Relaxed structures: Cmcm InVO4(010) on R-3m RbLuS2(0001)

2 cells of InVO4(010) on 6 of RbLuS2(0001), with [001] along [1-100]; the film is strained by +3.3% and +3.0% in the plane and −2.2% along its normal. The learned potential PET-MAD placed the film on the substrate, for up to three pairs of terminations. DFT then relaxed up to 6 Å on each side of the interface, with the rest of the substrate held and the rest of the film rigid, and the same atoms of each slab alone.

The interface (20 In, 18 Lu, 80 O, 18 Rb, 36 S and 20 V atoms), relaxed in r2SCAN+rVV10:
192
Lattice="-5.9229 -3.4196 0 5.9229 -10.2587 0 0 0 60.48" pbc="T T F"
Rb 1.953 -10.271 7.706
Rb -0.021 -6.852 7.706
Rb -1.996 -3.432 7.706
S -0.009 -11.401 9.785
S 3.946 -11.398 9.775
S -1.984 -7.982 9.785
S 1.972 -7.978 9.775
S -3.958 -4.562 9.785
S -0.002 -4.559 9.775
Lu 1.95 -12.549 11.239
Lu -0.024 -9.129 11.239
Lu 3.956 -9.115 11.218
Lu -1.998 -5.71 11.239
Lu 1.981 -5.695 11.218
Lu 0.007 -2.275 11.218
S 1.977 -10.255 12.685
S 5.911 -10.263 12.686
S 0.003 -6.835 12.685
S 3.937 -6.844 12.686
S -1.971 -3.415 12.685
S 1.962 -3.424 12.686
Rb 0 -11.399 15.005
Rb -1.974 -7.979 15.005
Rb 1.974 -7.979 15.005
Rb -3.949 -4.559 15.005
Rb 0 -4.559 15.005
Rb -1.974 -1.14 15.005
S 0 -9.119 17.363
S 3.949 -9.119 17.363
S -1.974 -5.699 17.363
S 1.974 -5.699 17.363
S -3.949 -2.28 17.363
S 0 -2.28 17.363
Lu 1.974 -10.259 18.805
Lu 0 -6.839 18.805
Lu 3.949 -6.839 18.805
Lu -1.974 -3.42 18.805
Lu 1.974 -3.42 18.805
Lu 0 0 18.805
S 0 -11.399 20.247
S -1.974 -7.979 20.247
S 1.974 -7.979 20.247
S -3.949 -4.559 20.247
S 0 -4.559 20.247
S -1.974 -1.14 20.247
Rb 0 -9.119 22.605
Rb 3.949 -9.119 22.605
Rb -1.974 -5.699 22.605
Rb 1.974 -5.699 22.605
Rb -3.949 -2.28 22.605
Rb 0 -2.28 22.605
S -0.007 -6.842 24.948
S 0.007 -13.672 24.97
S -1.964 -10.256 24.96
S 1.963 -10.268 24.962
S -3.942 -6.83 24.959
S -1.989 -3.422 24.961
Lu 3.955 -11.394 26.43
Lu -1.986 -7.984 26.435
Lu 1.986 -7.972 26.413
Lu 0.01 -4.55 26.412
Lu -0.011 -11.406 26.459
Lu -3.963 -4.563 26.458
S 0.005 -9.098 27.823
S 3.938 -9.12 27.818
S -1.957 -5.702 27.821
S 1.968 -5.7 27.822
S -0.008 -2.286 27.819
S -3.939 -2.274 27.855
Rb 0.006 -6.823 30.082
Rb 1.917 -10.203 30.154
Rb -1.954 -3.501 30.158
O -0.364 -10.396 31.842
O 3.197 -8.322 31.849
O -3.242 -5.419 31.828
O 0.337 -3.378 31.842
V 4.409 -7.699 32.739
V 1.485 -2.638 32.729
O 5.23 -9.126 33.606
O 0.66 -1.216 33.602
O 3.626 -6.33 33.709
O 2.284 -3.999 33.698
O 2.251 -10.799 33.9
O 0.681 -8.074 33.932
O -0.701 -5.678 33.93
O -2.278 -2.958 33.899
In -4.493 -2.626 33.929
In -1.459 -0.874 33.936
In -1.519 -7.748 33.98
In 1.502 -6.002 33.976
V 1.471 -9.443 34.829
V -1.493 -4.31 34.829
O 0.309 -10.125 35.814
O 2.638 -8.772 35.815
O -2.66 -4.984 35.814
O -0.332 -3.627 35.815
O -1.74 -7.887 36.046
O 1.719 -5.862 36.043
O -4.718 -2.769 36.004
O -1.232 -0.729 36.009
V 2.95 -5.166 36.925
V -0.013 -0.038 36.911
O 5.158 -8.952 37.769
O 3.703 -6.51 37.77
O 2.196 -3.823 37.769
O 0.742 -1.381 37.77
In -0.012 -10.297 37.943
In 2.95 -8.584 37.944
In -2.974 -5.167 37.943
In -0.012 -3.454 37.944
O 2.196 -10.662 38.121
O 0.741 -8.22 38.117
O -0.765 -5.532 38.121
O -2.22 -3.091 38.117
V -0.013 -6.877 39.019
V -2.974 -1.748 39.019
O 1.753 -12.631 39.99
O -0.296 -10.529 40.027
O 3.235 -8.357 40.029
O -1.209 -7.502 39.99
O 1.184 -6.256 39.991
O -3.257 -5.4 40.027
O 0.273 -3.228 40.029
O -1.777 -1.127 39.991
V 4.43 -7.731 40.999
V 1.469 -2.602 40.999
O 5.184 -9.075 41.901
O 3.677 -6.388 41.9
O 2.222 -3.945 41.901
O 0.716 -1.258 41.9
In -1.493 -7.732 42.074
In 1.469 -6.019 42.075
In -4.454 -2.602 42.074
In -1.493 -0.89 42.075
O 2.222 -10.785 42.248
O -0.74 -5.655 42.248
O 0.716 -8.097 42.252
O -2.246 -2.968 42.252
V 1.468 -9.442 43.15
V -1.494 -4.312 43.15
O 0.272 -10.066 44.122
O 2.665 -8.821 44.123
O -2.689 -4.937 44.122
O -0.296 -3.691 44.123
O 4.715 -10.922 44.16
O -1.777 -7.965 44.159
O 1.754 -5.792 44.16
O -4.738 -2.835 44.159
V 2.949 -5.166 45.131
V -0.012 -0.037 45.131
O 5.158 -8.952 46.032
O 3.703 -6.51 46.033
O 2.196 -3.823 46.032
O 0.742 -1.381 46.033
In -0.012 -10.297 46.206
In 2.95 -8.584 46.207
In -2.974 -5.167 46.206
In -0.012 -3.454 46.207
O 2.196 -10.662 46.384
O 0.741 -8.22 46.38
O -0.765 -5.532 46.384
O -2.22 -3.091 46.38
V -0.026 -6.885 47.22
V -2.988 -1.756 47.22
O -1.252 -7.58 48.104
O 1.209 -6.188 48.075
O -4.213 -2.451 48.104
O -1.752 -1.059 48.075
O -0.283 -10.447 48.361
O 3.355 -8.356 48.362
O -3.245 -5.317 48.361
O 0.394 -3.226 48.362
V -1.419 -11.108 49.388
V -4.381 -5.979 49.388
O 5.186 -9.226 50.126
O 3.513 -6.334 50.132
In 1.392 -6.064 50.144
O 2.224 -4.096 50.126
O 0.552 -1.205 50.132
In -1.569 -0.935 50.144
In -1.531 -7.75 50.163
In -4.493 -2.621 50.163
O 2.266 -10.872 50.434
O 0.621 -8.031 50.441
O -0.695 -5.743 50.434
O -2.34 -2.902 50.441
V 1.13 -9.636 51.216
V -1.831 -4.506 51.216
O -0.303 -10.465 51.26
O -3.265 -5.336 51.26
O 1.661 -9.331 52.686
O -1.3 -4.202 52.686

The strained slab of Cmcm InVO4(010) alone (20 In, 80 O and 20 V atoms), relaxed in r2SCAN+rVV10:
120
Lattice="-5.9229 -3.4196 0 5.9229 -10.2587 0 0 0 34.56" pbc="T T F"
O -1.257 -11.013 6.675
O 1.211 -2.747 6.689
O 2.73 -8.711 8.146
O -2.763 -5.041 8.136
V 4.17 -7.88 8.157
V -4.2 -5.872 8.164
O -0.602 -12.527 8.925
O -2.243 -9.689 8.924
O 2.22 -4.059 8.934
O 0.578 -1.221 8.935
In 4.414 -11.072 9.2
O 2.237 -10.917 9.23
O 0.573 -8.035 9.229
In -1.551 -7.676 9.2
In 1.528 -6.072 9.2
O -0.598 -5.71 9.225
O -2.259 -2.835 9.227
In -4.437 -2.677 9.2
V 1.55 -9.392 9.978
V -1.571 -4.356 9.979
O 0.407 -10.057 11.01
O 2.686 -8.731 11.015
O -2.709 -5.018 11.013
O -0.427 -3.692 11.011
O 4.676 -10.974 11.263
O -1.751 -7.877 11.262
O 1.731 -5.874 11.262
O -4.698 -2.773 11.263
V 2.951 -5.165 12.137
V -0.011 -0.035 12.137
O 5.159 -8.95 12.976
O 3.704 -6.508 12.977
O 2.198 -3.821 12.976
O 0.743 -1.379 12.977
In -0.011 -10.295 13.15
In 2.951 -8.582 13.151
In -2.972 -5.165 13.15
In -0.011 -3.453 13.151
O 2.198 -10.66 13.328
O 0.742 -8.218 13.324
O -0.764 -5.531 13.328
O -2.219 -3.089 13.324
V -0.012 -6.875 14.226
V -2.973 -1.746 14.226
O 1.754 -12.629 15.197
O -0.294 -10.527 15.235
O 3.236 -8.355 15.236
O -1.207 -7.5 15.197
O 1.186 -6.254 15.198
O -3.256 -5.398 15.235
O 0.275 -3.226 15.236
O -1.776 -1.125 15.198
V 4.431 -7.729 16.206
V 1.47 -2.6 16.206
O 5.185 -9.073 17.108
O 3.679 -6.386 17.107
O 2.224 -3.943 17.108
O 0.717 -1.256 17.107
In -1.492 -7.73 17.281
In 1.47 -6.017 17.282
In -4.453 -2.601 17.281
In -1.491 -0.888 17.282
O 2.223 -10.783 17.455
O 0.717 -8.095 17.459
O -0.738 -5.653 17.455
O -2.244 -2.966 17.459
V 1.469 -9.44 18.357
V -1.492 -4.311 18.357
O 0.273 -10.065 19.329
O 2.667 -8.819 19.329
O -2.688 -4.935 19.329
O -0.295 -3.69 19.329
O 4.717 -10.92 19.367
O -1.775 -7.963 19.366
O 1.755 -5.791 19.367
O -4.736 -2.833 19.366
V 2.951 -5.164 20.338
V -0.011 -0.035 20.338
O 5.159 -8.95 21.239
O 3.704 -6.508 21.24
O 2.198 -3.821 21.239
O 0.743 -1.379 21.24
In -0.011 -10.295 21.413
In 2.951 -8.582 21.414
In -2.972 -5.165 21.413
In -0.011 -3.453 21.414
O 2.198 -10.66 21.591
O 0.742 -8.218 21.587
O -0.764 -5.531 21.591
O -2.219 -3.089 21.587
V -0.025 -6.883 22.427
V -2.987 -1.754 22.427
O -1.251 -7.578 23.311
O 1.211 -6.186 23.282
O -4.212 -2.449 23.311
O -1.751 -1.057 23.282
O -0.282 -10.445 23.568
O 3.357 -8.354 23.569
O -3.243 -5.316 23.568
O 0.395 -3.225 23.569
V -1.418 -11.106 24.595
V -4.379 -5.977 24.595
O 5.187 -9.224 25.333
O 3.514 -6.332 25.339
O 2.226 -4.094 25.333
O 0.553 -1.203 25.339
In -1.53 -7.748 25.37
In 1.394 -6.063 25.351
In -4.491 -2.619 25.37
In -1.568 -0.933 25.351
O 2.268 -10.87 25.641
O 0.622 -8.03 25.648
O -0.694 -5.741 25.641
O -2.339 -2.9 25.648
V 1.132 -9.634 26.423
V -1.83 -4.505 26.423
O -0.302 -10.463 26.467
O -3.264 -5.334 26.467
O 1.663 -9.33 27.893
O -1.299 -4.2 27.893
